Relaxed structures from a DFT study of HfCp(NMe2)3 adsorbed on α-quartz SiO2(0001) with 9.7 geminal silanols per nm²

They can include metastable forms and reference structures, such as a clean host or a free molecule. Learned potentials proposed many of the starting structures, and made any amorphous part.

A slab (C11H51HfN3O84Si35), relaxed in r2SCAN+rVV10 with the first 56 atoms held:
185
Lattice="12.8783 0 0 -6.4392 11.153 0 0 0 33" pbc="T T F"
O 4.898 0.035 5
H 0.004 0.703 5.009
O 0.299 1.628 5
H 8.283 2.296 5.009
O 8.578 3.221 5
H 3.683 3.89 5.009
O 3.978 4.815 5
H -0.916 5.483 5.009
O -0.621 6.408 5
H 7.363 7.076 5.009
O 7.658 8.001 5
H 2.764 8.669 5.009
O 3.058 9.595 5
H -1.836 10.263 5.009
H 6.634 0.006 5.192
H 2.035 1.599 5.192
H 10.314 3.192 5.192
H 5.714 4.786 5.192
H 1.115 6.379 5.192
H -3.485 7.972 5.192
H 4.794 9.565 5.192
O 7.541 0.274 5.441
O 2.942 1.867 5.441
O -1.658 3.46 5.441
O 6.621 5.053 5.441
O 2.022 6.647 5.441
O -2.578 8.24 5.441
O 5.701 9.833 5.441
Si 4.106 0.968 6.098
Si -0.493 2.562 6.098
Si 7.786 4.155 6.098
Si 3.187 5.748 6.098
Si -1.413 7.341 6.098
Si 6.866 8.935 6.098
Si 2.267 10.528 6.098
O 9.677 0.513 6.697
O 5.077 2.107 6.697
O 0.478 3.7 6.697
O 8.757 5.293 6.697
O 4.157 6.887 6.697
O -0.442 8.48 6.697
O -5.042 10.073 6.697
O -0.869 1.538 7.291
O 7.41 3.131 7.291
O 2.81 4.724 7.291
O -1.789 6.317 7.291
O 6.49 7.911 7.291
O 1.891 9.504 7.291
O -2.709 11.097 7.291
Si 10.744 0.739 7.89
Si 6.144 2.333 7.89
Si 1.545 3.926 7.89
Si -3.054 5.519 7.89
Si 5.224 7.113 7.89
Si 0.625 8.706 7.89
Si -3.974 10.299 7.89
O 6.659 0.913 8.453
O 2.01 2.509 8.503
O 10.292 4.11 8.514
O 5.697 5.689 8.475
O 1.086 7.28 8.474
O -3.507 8.881 8.49
O 4.779 10.476 8.495
O 10.068 1.58 9.094
O 5.466 3.158 9.098
O 0.859 4.76 9.092
O 9.135 6.366 9.09
O 4.553 7.951 9.098
O -0.056 9.534 9.091
O -4.66 11.133 9.093
Si 1.728 1.469 9.71
Si 10.032 3.065 9.723
Si 5.422 4.659 9.688
Si 0.817 6.254 9.691
Si -3.781 7.857 9.708
Si 4.506 9.444 9.708
Si -0.096 11.039 9.656
O 4.865 0.129 10.241
O 3.963 4.866 10.347
O 0.275 1.665 10.387
O 8.575 3.258 10.402
O -0.63 6.459 10.381
O 7.666 8.095 10.42
O 3.042 9.651 10.367
O 7.442 0.099 10.82
O 2.859 1.686 10.847
O -1.706 3.293 10.848
O 6.565 4.898 10.806
O 1.966 6.509 10.795
O -2.63 8.09 10.821
O 5.633 9.682 10.845
Si 4.193 0.995 11.425
Si -0.414 2.592 11.524
Si 7.849 4.207 11.491
Si 3.259 5.814 11.454
Si -1.338 7.402 11.485
Si 6.937 9.024 11.533
Si 2.316 10.585 11.469
O 5.259 2.091 11.939
O 4.341 6.912 11.937
O 9.793 0.559 11.962
O 0.665 3.665 12.045
O 8.924 5.297 11.999
O -0.271 8.494 12.001
O -4.911 10.13 12.084
O 3.853 0.043 12.678
O -0.904 1.739 12.811
O 7.357 3.407 12.809
O 2.817 5.008 12.77
O -1.801 6.588 12.805
O 6.468 8.166 12.825
O 1.888 9.757 12.793
Si 10.675 0.899 13.277
Si 6.098 2.493 13.262
Si 1.641 4.013 13.313
Si -3.052 5.682 13.287
Si 5.209 7.252 13.261
Si 0.646 8.848 13.287
Si -3.927 10.524 13.316
O 6.84 1.275 14.037
O 2.375 2.819 14.047
O 5.925 5.993 13.991
O 1.378 7.597 14.009
H 2.03 1.47 14.116
H 4.124 3.197 14.112
H 10.151 3.559 14.144
O -2.331 4.455 14.052
H 5.5 5.121 14.122
H 1.007 6.695 14.126
H -3.712 8.346 14.144
H 4.426 9.882 14.116
O 4.77 10.795 14.121
H 6.462 0.387 14.184
H 8.816 1.702 14.236
O 9.769 1.901 14.222
O 5.1 3.362 14.224
H -0.266 4.804 14.208
H 7.927 6.399 14.223
H 3.291 7.9 14.221
O -3.354 9.256 14.157
O 1.828 0.441 14.299
O 0.689 4.964 14.295
O 8.879 6.597 14.266
O 4.243 8.114 14.265
H -1.223 9.572 14.29
O -0.267 9.745 14.313
H 4.076 1.345 15.482
H -0.903 1.828 15.701
H 1.221 0.798 15.834
H 0.397 3.008 15.986
H 2.882 3.644 16.145
C -0.155 2.174 16.417
H -3.287 10.156 16.37
H 5.782 10.715 16.383
C 4.202 0.958 16.482
N 0.783 1.072 16.741
H 2.04 5.07 16.719
C 2.806 4.334 16.993
C -2.747 10.879 16.965
H 3.767 4.858 17.095
C 6.477 11.016 17.17
H -0.67 2.507 17.319
H -5.7 10.203 17.361
C 4.866 1.611 17.547
H 5.359 2.569 17.487
H 12.36 0.075 18.084
Hf 2.484 1.624 18.12
N 2.444 3.632 18.219
C -2.403 10.771 18.326
C 4.747 0.788 18.697
H -2.657 9.948 18.977
H 1.535 5.279 19.169
C 2.33 4.54 19.338
H 0.249 2.326 19.35
H 3.263 5.1 19.491
H 5.142 1.014 19.677
N 1.856 1.085 19.955
C 0.553 1.692 20.194
H -0.229 0.934 20.338
H 2.108 3.998 20.258
H -3.167 11.044 20.928
C 2.276 0.298 21.088
H 0.564 2.337 21.083
H -4.851 10.615 21.276
H 2.301 0.908 22.003

A slab (C11H51HfN3O84Si35), relaxed in r2SCAN+rVV10 with the first 56 atoms held:
185
Lattice="12.8783 0 0 -6.4392 11.153 0 0 0 33" pbc="T T F"
O 4.898 0.035 5
H 0.004 0.703 5.009
O 0.299 1.628 5
H 8.283 2.296 5.009
O 8.578 3.221 5
H 3.683 3.89 5.009
O 3.978 4.815 5
H -0.916 5.483 5.009
O -0.621 6.408 5
H 7.363 7.076 5.009
O 7.658 8.001 5
H 2.764 8.669 5.009
O 3.058 9.595 5
H -1.836 10.263 5.009
H 6.634 0.006 5.192
H 2.035 1.599 5.192
H 10.314 3.192 5.192
H 5.714 4.786 5.192
H 1.115 6.379 5.192
H -3.485 7.972 5.192
H 4.794 9.565 5.192
O 7.541 0.274 5.441
O 2.942 1.867 5.441
O -1.658 3.46 5.441
O 6.621 5.053 5.441
O 2.022 6.647 5.441
O -2.578 8.24 5.441
O 5.701 9.833 5.441
Si 4.106 0.968 6.098
Si -0.493 2.562 6.098
Si 7.786 4.155 6.098
Si 3.187 5.748 6.098
Si -1.413 7.341 6.098
Si 6.866 8.935 6.098
Si 2.267 10.528 6.098
O 9.677 0.513 6.697
O 5.077 2.107 6.697
O 0.478 3.7 6.697
O 8.757 5.293 6.697
O 4.157 6.887 6.697
O -0.442 8.48 6.697
O -5.042 10.073 6.697
O -0.869 1.538 7.291
O 7.41 3.131 7.291
O 2.81 4.724 7.291
O -1.789 6.317 7.291
O 6.49 7.911 7.291
O 1.891 9.504 7.291
O -2.709 11.097 7.291
Si 10.744 0.739 7.89
Si 6.144 2.333 7.89
Si 1.545 3.926 7.89
Si -3.054 5.519 7.89
Si 5.224 7.113 7.89
Si 0.625 8.706 7.89
Si -3.974 10.299 7.89
O 6.643 0.911 8.461
O 2.01 2.505 8.491
O 10.303 4.107 8.5
O 5.687 5.689 8.484
O 1.099 7.288 8.489
O -3.506 8.88 8.488
O 4.783 10.477 8.49
O 10.06 1.575 9.089
O 5.466 3.16 9.097
O 0.866 4.76 9.094
O 9.136 6.366 9.092
O 4.562 7.956 9.103
O -0.071 9.535 9.084
O -4.657 11.131 9.096
Si 1.724 1.471 9.701
Si 10.021 3.064 9.703
Si 5.417 4.656 9.696
Si 0.827 6.252 9.698
Si -3.773 7.858 9.71
Si 4.522 9.451 9.712
Si -0.11 11.035 9.664
O 4.859 0.127 10.276
O 0.265 1.668 10.363
O 8.555 3.27 10.351
O 3.959 4.846 10.363
O -0.626 6.451 10.375
O 7.683 8.106 10.434
O 3.064 9.662 10.381
O 7.438 0.088 10.819
O 2.85 1.705 10.839
O -1.731 3.284 10.843
O 6.558 4.898 10.817
O 1.967 6.484 10.821
O -2.614 8.09 10.813
O 5.662 9.703 10.833
Si 4.181 1.024 11.435
Si -0.44 2.575 11.503
Si 7.858 4.206 11.468
Si 3.258 5.783 11.48
Si -1.328 7.396 11.482
Si 6.951 9.04 11.543
Si 2.319 10.596 11.473
O 5.243 2.132 11.935
O 9.764 0.599 11.962
O 0.635 3.658 12.024
O 8.942 5.288 11.971
O 4.343 6.862 11.981
O -0.254 8.484 11.99
O -4.89 10.133 12.117
O 3.822 0.13 12.723
O -0.896 1.721 12.796
O 7.409 3.373 12.78
O 2.799 4.951 12.786
O -1.787 6.568 12.794
O 6.459 8.175 12.817
O 1.897 9.756 12.794
Si 6.139 2.482 13.238
Si 10.684 0.88 13.271
Si 1.563 4.034 13.296
Si -3.031 5.648 13.265
Si 5.232 7.236 13.285
Si 0.657 8.84 13.281
Si -3.868 10.455 13.345
O 6.847 1.225 13.971
O 2.327 2.813 14.026
O -2.295 4.417 14.006
O 6.013 6.002 13.991
O 1.393 7.585 13.994
O -3.145 9.149 13.996
O 4.813 10.724 13.994
H 6.444 0.345 14.114
H -3.576 8.277 14.097
H 4.379 9.862 14.116
H 1.992 1.906 14.232
H 4.258 3.225 14.207
O 5.218 3.4 14.232
H 10.184 3.533 14.163
H 5.61 5.126 14.162
H 7.938 6.362 14.205
H 0.986 6.71 14.16
H 8.855 1.665 14.28
O 9.809 1.854 14.265
H -0.309 4.762 14.287
O 0.647 4.952 14.3
O 8.896 6.546 14.256
H 3.301 7.836 14.254
O 4.251 8.057 14.303
H -1.228 9.519 14.279
O -0.272 9.718 14.306
O 1.865 0.22 14.467
H 6.427 9.441 15.277
H -4.73 10.945 15.416
H 4.111 1.602 15.784
H 7.677 8.358 15.913
H 12.571 0.476 16.146
C 6.972 9.144 16.179
H -3.305 7.4 16.349
H 6.246 0.478 16.388
C 3.847 1.487 16.841
N -5.212 10.3 16.759
H 2.752 1.498 16.902
H 6.237 8.721 16.877
H -0.95 8.49 16.981
C 0.217 0.175 17.061
C -3.017 7.759 17.324
N 4.402 0.262 17.396
C 5.847 0.312 17.396
H 4.21 2.375 17.378
H 0.677 1.056 17.51
C -1.768 8.316 17.664
H -0.167 10.54 17.78
H 5.901 10.95 17.762
H 6.207 1.141 18.024
Hf -3.495 10.171 18.027
C -3.821 7.736 18.492
H 8.044 7.367 18.555
C -1.792 8.641 19.042
N 2.263 0.094 19.607
C -3.059 8.273 19.558
H -0.993 9.102 19.604
H 3.74 1.566 19.761
H 7.099 9.891 19.78
C 2.859 1.215 20.298
C -5.341 10.746 20.308
H 0.314 0.36 20.385
H 2.151 2.053 20.387
H -3.389 8.396 20.578
H 3.167 0.945 21.32
H -5.099 10.418 21.331

A slab (C11H51HfN3O84Si35), relaxed in r2SCAN+rVV10 with the first 56 atoms held:
185
Lattice="12.8783 0 0 -6.4392 11.153 0 0 0 33" pbc="T T F"
O 4.898 0.035 5
H 0.004 0.703 5.009
O 0.299 1.628 5
H 8.283 2.296 5.009
O 8.578 3.221 5
H 3.683 3.89 5.009
O 3.978 4.815 5
H -0.916 5.483 5.009
O -0.621 6.408 5
H 7.363 7.076 5.009
O 7.658 8.001 5
H 2.764 8.669 5.009
O 3.058 9.595 5
H -1.836 10.263 5.009
H 6.634 0.006 5.192
H 2.035 1.599 5.192
H 10.314 3.192 5.192
H 5.714 4.786 5.192
H 1.115 6.379 5.192
H -3.485 7.972 5.192
H 4.794 9.565 5.192
O 7.541 0.274 5.441
O 2.942 1.867 5.441
O -1.658 3.46 5.441
O 6.621 5.053 5.441
O 2.022 6.647 5.441
O -2.578 8.24 5.441
O 5.701 9.833 5.441
Si 4.106 0.968 6.098
Si -0.493 2.562 6.098
Si 7.786 4.155 6.098
Si 3.187 5.748 6.098
Si -1.413 7.341 6.098
Si 6.866 8.935 6.098
Si 2.267 10.528 6.098
O 9.677 0.513 6.697
O 5.077 2.107 6.697
O 0.478 3.7 6.697
O 8.757 5.293 6.697
O 4.157 6.887 6.697
O -0.442 8.48 6.697
O -5.042 10.073 6.697
O -0.869 1.538 7.291
O 7.41 3.131 7.291
O 2.81 4.724 7.291
O -1.789 6.317 7.291
O 6.49 7.911 7.291
O 1.891 9.504 7.291
O -2.709 11.097 7.291
Si 10.744 0.739 7.89
Si 6.144 2.333 7.89
Si 1.545 3.926 7.89
Si -3.054 5.519 7.89
Si 5.224 7.113 7.89
Si 0.625 8.706 7.89
Si -3.974 10.299 7.89
O 6.62 0.919 8.496
O 2.017 2.505 8.483
O 10.303 4.101 8.487
O 5.691 5.693 8.487
O 1.106 7.29 8.488
O -3.501 8.874 8.474
O 4.775 10.47 8.481
O 10.068 1.572 9.096
O 5.458 3.176 9.093
O 0.876 4.766 9.1
O 9.13 6.348 9.088
O 4.548 7.946 9.098
O -0.059 9.542 9.089
O -4.647 11.13 9.098
Si 1.748 1.473 9.695
Si 10.029 3.066 9.696
Si 5.426 4.668 9.708
Si 0.839 6.262 9.706
Si -3.794 7.844 9.683
Si 4.498 9.441 9.696
Si -0.096 11.032 9.702
O 7.626 8.065 10.339
O 4.883 0.089 10.364
O 0.288 1.667 10.357
O 8.575 3.269 10.367
O 3.996 4.902 10.422
O -0.619 6.478 10.371
O 3.04 9.642 10.359
O 7.477 0.102 10.833
O 2.886 1.715 10.819
O -1.71 3.295 10.822
O 6.584 4.902 10.813
O 1.976 6.503 10.831
O -2.666 8.067 10.816
O 5.632 9.688 10.823
Si 4.185 1.028 11.479
Si -0.412 2.601 11.474
Si 7.877 4.215 11.477
Si 3.268 5.838 11.53
Si -1.347 7.418 11.468
Si 6.936 8.998 11.466
Si 2.331 10.553 11.492
O 9.84 0.492 12.007
O 5.267 2.111 11.985
O 0.669 3.683 11.977
O 8.956 5.301 11.978
O -0.328 8.562 11.957
O -4.863 10.088 11.967
O 4.314 6.935 12.078
O 3.734 0.199 12.791
O -0.861 1.759 12.781
O 7.432 3.38 12.788
O 2.792 4.985 12.82
O -1.768 6.578 12.787
O 6.51 8.163 12.777
O 1.885 9.699 12.787
Si 10.763 0.869 13.281
Si 6.19 2.463 13.271
Si 1.56 4.048 13.282
Si -3.012 5.665 13.268
Si 5.295 7.25 13.337
Si 0.597 8.844 13.265
Si -3.957 10.443 13.263
O 6.083 5.957 13.928
O 6.939 1.222 13.987
O 2.328 2.81 13.992
O -2.27 4.414 13.984
O 1.185 7.537 13.979
O -3.217 9.197 13.984
O 5.061 10.791 14.029
H 5.665 5.094 14.122
H 0.753 6.671 14.081
H 6.54 0.34 14.155
H 8.89 1.622 14.248
H 1.922 1.938 14.173
H 10.198 3.54 14.15
H -0.369 4.671 14.246
H 7.975 6.349 14.233
H -3.623 8.327 14.167
O 1.557 0.191 14.27
O 9.848 1.805 14.27
H 4.311 3.175 14.262
O 5.268 3.355 14.289
O 0.583 4.883 14.294
O 8.93 6.546 14.282
H -1.235 9.619 14.282
O -0.281 9.807 14.268
H 4.669 9.931 14.285
H -5.837 11.151 14.254
O 4.502 8.117 14.453
H 4.079 7.707 15.253
H 7.266 8.679 15.471
H 2.641 10.775 15.486
H 3.715 5.195 15.595
H 2.185 9.138 15.96
H 1.621 6.343 16.176
H 6.312 9.969 16.211
C 2.483 10.113 16.347
H 5.228 5.702 16.373
C 6.992 9.145 16.43
C 4.156 5.581 16.526
H 10.822 0.802 16.725
H 7.669 6.614 16.778
N 3.543 6.843 16.903
H -4.964 9.56 16.863
H 1.638 10.533 16.915
C 2.111 6.65 17.105
N 3.684 10.011 17.153
H 3.999 4.806 17.292
N 6.364 8.184 17.315
H 1.629 7.572 17.44
C 10.582 0.164 17.586
C 7.292 7.131 17.673
H 1.917 5.872 17.858
Hf 4.459 8.337 18.003
H 11.489 0.079 18.193
H 9.823 0.691 18.187
H 8.17 7.522 18.21
H 6.814 6.38 18.307
H 2.203 7.151 19.943
H 4.562 5.883 20.07
C 4.412 6.95 20.148
C 3.165 7.62 20.075
C 3.403 9.006 20.216
H 2.656 9.786 20.197
C 5.418 7.923 20.328
H 6.478 7.738 20.41
C 4.797 9.195 20.364
H 5.302 10.141 20.493

A slab (C11H51HfN3O84Si35), relaxed in r2SCAN+rVV10 with the first 56 atoms held:
185
Lattice="12.8783 0 0 -6.4392 11.153 0 0 0 33" pbc="T T F"
O 4.898 0.035 5
H 0.004 0.703 5.009
O 0.299 1.628 5
H 8.283 2.296 5.009
O 8.578 3.221 5
H 3.683 3.89 5.009
O 3.978 4.815 5
H -0.916 5.483 5.009
O -0.621 6.408 5
H 7.363 7.076 5.009
O 7.658 8.001 5
H 2.764 8.669 5.009
O 3.058 9.595 5
H -1.836 10.263 5.009
H 6.634 0.006 5.192
H 2.035 1.599 5.192
H 10.314 3.192 5.192
H 5.714 4.786 5.192
H 1.115 6.379 5.192
H -3.485 7.972 5.192
H 4.794 9.565 5.192
O 7.541 0.274 5.441
O 2.942 1.867 5.441
O -1.658 3.46 5.441
O 6.621 5.053 5.441
O 2.022 6.647 5.441
O -2.578 8.24 5.441
O 5.701 9.833 5.441
Si 4.106 0.968 6.098
Si -0.493 2.562 6.098
Si 7.786 4.155 6.098
Si 3.187 5.748 6.098
Si -1.413 7.341 6.098
Si 6.866 8.935 6.098
Si 2.267 10.528 6.098
O 9.677 0.513 6.697
O 5.077 2.107 6.697
O 0.478 3.7 6.697
O 8.757 5.293 6.697
O 4.157 6.887 6.697
O -0.442 8.48 6.697
O -5.042 10.073 6.697
O -0.869 1.538 7.291
O 7.41 3.131 7.291
O 2.81 4.724 7.291
O -1.789 6.317 7.291
O 6.49 7.911 7.291
O 1.891 9.504 7.291
O -2.709 11.097 7.291
Si 10.744 0.739 7.89
Si 6.144 2.333 7.89
Si 1.545 3.926 7.89
Si -3.054 5.519 7.89
Si 5.224 7.113 7.89
Si 0.625 8.706 7.89
Si -3.974 10.299 7.89
O 6.612 0.914 8.487
O 2.026 2.512 8.493
O 10.331 4.097 8.454
O 5.69 5.693 8.495
O 1.097 7.294 8.503
O -3.509 8.876 8.486
O 4.778 10.473 8.486
O 10.05 1.569 9.084
O 5.462 3.165 9.097
O 0.856 4.763 9.087
O 9.15 6.345 9.1
O 4.544 7.945 9.094
O -0.066 9.553 9.091
O -4.638 11.141 9.101
Si 1.757 1.482 9.71
Si 10.014 3.071 9.658
Si 5.403 4.657 9.703
Si 0.815 6.25 9.706
Si -3.777 7.842 9.698
Si 4.503 9.438 9.695
Si -0.095 11.046 9.71
O 8.541 3.325 10.258
O 4.924 0.147 10.436
O 0.293 1.691 10.366
O 3.943 4.854 10.364
O -0.645 6.459 10.367
O 7.64 8.031 10.361
O 3.05 9.634 10.369
O 7.505 0.124 10.811
O 2.888 1.728 10.841
O -1.761 3.28 10.817
O 6.526 4.885 10.847
O 1.944 6.469 10.842
O -2.639 8.086 10.822
O 5.646 9.671 10.815
Si 7.863 4.203 11.431
Si 4.184 1.072 11.547
Si -0.44 2.626 11.464
Si 3.233 5.761 11.501
Si -1.344 7.394 11.486
Si 6.939 8.973 11.473
Si 2.351 10.579 11.479
O 0.581 3.768 11.949
O 8.916 5.31 11.949
O 9.873 0.511 11.976
O 4.305 6.851 12.017
O -0.265 8.474 12.003
O -4.853 10.05 11.972
O 5.205 2.182 12.123
O 7.515 3.28 12.701
O 3.704 0.204 12.824
O -0.859 1.788 12.786
O 2.782 4.905 12.795
O -1.807 6.559 12.792
O 6.476 8.143 12.781
O 1.898 9.751 12.79
Si 10.78 0.87 13.268
Si 6.261 2.46 13.327
Si 1.475 4.072 13.272
Si -3.069 5.661 13.254
Si 5.237 7.23 13.283
Si 0.658 8.837 13.286
Si -3.972 10.425 13.282
O 6.993 1.151 13.945
O 2.029 2.786 14.045
O -2.356 4.411 13.994
O 5.994 5.997 14.008
O 1.408 7.604 14.011
O -3.214 9.187 14.002
O 5.084 10.769 13.977
H 1.643 1.894 14.107
H 10.128 3.53 14.144
H 5.667 5.076 14.14
H 6.556 0.3 14.155
H 8.888 1.53 14.229
O 0.584 5.061 14.233
H 7.92 6.384 14.216
H 1 6.725 14.181
H -3.622 8.314 14.17
H 4.671 9.901 14.16
H -5.908 11.046 14.226
O 1.481 0.116 14.275
O 9.839 1.742 14.286
H -0.369 4.868 14.254
O 8.878 6.568 14.251
H 3.38 7.935 14.322
O 4.334 8.137 14.305
H -1.228 9.554 14.265
O -0.271 9.734 14.297
O 5.546 3.38 14.45
H 3.608 4.682 15.265
H 5.865 3.347 15.436
H 3.497 1.888 15.82
H 7.99 4.412 15.787
H 4.157 0.285 16.18
H 7.958 2.138 16.276
C 3.417 4.915 16.301
H 6.838 5.536 16.52
C 3.544 1.108 16.584
H 2.529 0.712 16.723
C 7.382 4.607 16.682
H 4.912 6.505 16.75
H 1.752 3.536 16.796
N 6.471 3.496 16.941
C 7.267 2.272 17.117
C 2.445 4.298 17.115
C 4.129 5.85 17.097
H 6.62 1.397 17.174
H 8.087 4.76 17.511
N 4.109 1.608 17.825
H 7.877 2.314 18.029
Hf 4.672 3.541 18.042
C 2.55 4.854 18.415
C 3.582 5.82 18.401
H -1.609 10.878 18.447
C 4.202 0.552 18.812
H 3.215 0.124 19.042
H 3.907 6.414 19.242
H 1.939 4.589 19.266
H 7.361 4.038 19.554
H 4.642 0.925 19.738
N 5.353 3.579 19.952
C 6.678 3.942 20.4
H 3.433 3.171 20.711
H 6.678 4.901 20.942
H 7.093 3.184 21.08
C 4.425 3.475 21.058
H 4.315 4.427 21.6
H 4.756 2.718 21.784

A slab (C11H51HfN3O84Si35), relaxed in r2SCAN+rVV10 with the first 56 atoms held:
185
Lattice="12.8783 0 0 -6.4392 11.153 0 0 0 33" pbc="T T F"
O 4.898 0.035 5
H 0.004 0.703 5.009
O 0.299 1.628 5
H 8.283 2.296 5.009
O 8.578 3.221 5
H 3.683 3.89 5.009
O 3.978 4.815 5
H -0.916 5.483 5.009
O -0.621 6.408 5
H 7.363 7.076 5.009
O 7.658 8.001 5
H 2.764 8.669 5.009
O 3.058 9.595 5
H -1.836 10.263 5.009
H 6.634 0.006 5.192
H 2.035 1.599 5.192
H 10.314 3.192 5.192
H 5.714 4.786 5.192
H 1.115 6.379 5.192
H -3.485 7.972 5.192
H 4.794 9.565 5.192
O 7.541 0.274 5.441
O 2.942 1.867 5.441
O -1.658 3.46 5.441
O 6.621 5.053 5.441
O 2.022 6.647 5.441
O -2.578 8.24 5.441
O 5.701 9.833 5.441
Si 4.106 0.968 6.098
Si -0.493 2.562 6.098
Si 7.786 4.155 6.098
Si 3.187 5.748 6.098
Si -1.413 7.341 6.098
Si 6.866 8.935 6.098
Si 2.267 10.528 6.098
O 9.677 0.513 6.697
O 5.077 2.107 6.697
O 0.478 3.7 6.697
O 8.757 5.293 6.697
O 4.157 6.887 6.697
O -0.442 8.48 6.697
O -5.042 10.073 6.697
O -0.869 1.538 7.291
O 7.41 3.131 7.291
O 2.81 4.724 7.291
O -1.789 6.317 7.291
O 6.49 7.911 7.291
O 1.891 9.504 7.291
O -2.709 11.097 7.291
Si 10.744 0.739 7.89
Si 6.144 2.333 7.89
Si 1.545 3.926 7.89
Si -3.054 5.519 7.89
Si 5.224 7.113 7.89
Si 0.625 8.706 7.89
Si -3.974 10.299 7.89
O 2.007 2.489 8.443
O 6.611 0.912 8.487
O 10.303 4.108 8.501
O 5.699 5.691 8.476
O 1.083 7.283 8.497
O -3.505 8.877 8.477
O 4.794 10.488 8.513
O 10.047 1.575 9.082
O 5.47 3.171 9.093
O 0.87 4.743 9.102
O 9.133 6.37 9.09
O 4.593 7.961 9.115
O -0.079 9.536 9.079
O -4.641 11.124 9.108
Si 1.741 1.478 9.67
Si 10.014 3.061 9.697
Si 5.435 4.664 9.693
Si 0.802 6.239 9.698
Si -3.752 7.864 9.713
Si 4.566 9.454 9.739
Si -0.12 11.024 9.688
O 0.281 1.667 10.332
O 4.865 0.091 10.358
O 8.555 3.273 10.356
O 3.974 4.865 10.354
O -0.65 6.398 10.377
O 3.102 9.638 10.409
O 7.729 8.139 10.472
O 7.463 0.07 10.809
O 2.888 1.776 10.767
O -1.732 3.261 10.837
O 6.572 4.914 10.818
O 1.944 6.466 10.822
O -2.572 8.097 10.787
O 5.711 9.715 10.858
Si 4.18 1.085 11.436
Si -0.437 2.552 11.474
Si 7.878 4.228 11.47
Si 3.254 5.794 11.457
Si -1.321 7.378 11.485
Si 2.327 10.565 11.483
Si 7.004 9.06 11.597
O 5.29 2.184 11.872
O -0.181 8.418 11.939
O 9.779 0.565 11.976
O 0.643 3.634 12
O 8.978 5.298 11.963
O 4.303 6.9 11.97
O -4.865 10.138 12.245
O 3.717 0.383 12.799
O -0.861 1.665 12.758
O 7.432 3.398 12.79
O 2.819 4.936 12.768
O -1.781 6.57 12.806
O 6.462 8.144 12.819
O 1.894 9.746 12.808
Si 6.179 2.461 13.197
Si 10.718 0.837 13.263
Si 1.564 4.046 13.251
Si -2.97 5.579 13.27
Si 5.219 7.226 13.263
Si 0.613 8.862 13.28
Si -3.748 10.419 13.434
O -2.094 4.322 13.833
O 6.882 1.182 13.89
O 5.945 5.95 13.95
O -2.881 9.204 13.947
H 6.482 0.287 14
H 2.036 1.87 14.005
O 2.296 2.812 14.038
O 4.857 10.707 14.036
H 4.269 3.144 14.133
H 10.348 3.482 14.091
H 5.538 5.075 14.099
O 1.352 7.639 14.069
H -1.426 9.525 14.07
H 4.452 9.822 14.108
O 5.223 3.305 14.239
H -0.318 4.774 14.161
H 7.993 6.145 14.204
H 0.947 6.763 14.196
O -0.4 9.751 14.177
H 8.912 1.673 14.26
O 9.872 1.822 14.277
O 0.645 4.925 14.281
H 3.31 7.878 14.255
O 4.268 8.061 14.309
O 8.933 6.131 14.442
O 1.923 0.054 14.677
H -0.148 1.377 15.037
H 6.777 9.16 15.233
H 4.827 0.847 15.284
H -3.715 8.734 15.393
H 7.163 7.455 15.524
H -0.517 3.033 15.584
C -0.216 2.033 15.9
C 7.204 8.457 15.949
H 1.702 2.61 15.95
C 4.538 0.645 16.301
N -4.282 8.827 16.271
H -1.496 9.637 16.475
H 11.909 1.651 16.583
N 1.099 2.076 16.577
Hf -4.264 11.098 16.681
H 5.664 10.657 16.806
H -3.938 6.856 16.941
H 6.612 8.462 16.861
C -1.857 10.542 16.938
H 3.849 2.629 17.008
C 3.995 1.578 17.21
C -3.762 7.883 17.27
H -2.691 8.023 17.401
H 0.464 3.784 17.661
C 0.973 2.831 17.835
C 5.851 10.619 17.882
H -4.265 8.051 18.226
H 5.43 9.671 18.248
N -5.612 10.73 18.204
H 1.954 3.029 18.261
C -2.361 10.7 18.254
H 11.706 0.272 18.354
C 3.716 0.901 18.424
H 0.397 2.239 18.546
H -2.459 9.918 18.991
H 3.29 1.338 19.314
C -5.454 10.577 19.635
H -4.411 10.627 19.936
H 7.022 9.61 19.977
H 0.434 0.202 20.188
